Relaxed crystal structures

ZnH2 (P42/mnm), relaxed in r2SCAN:
{"group": "P4_2/mnm", "cell": {"a": 4.33, "c": 2.713}, "sites": [["Zn", "2a", 0, 0, 0], ["H", "4f", 0.2978, 0.2978, 0]]}

CaH2 (P42/mnm), relaxed in r2SCAN:
{"group": "P4_2/mnm", "cell": {"a": 5.077, "c": 3.649}, "sites": [["Ca", "2a", 0, 0, 0], ["H", "4f", 0.3121, 0.3121, 0]]}
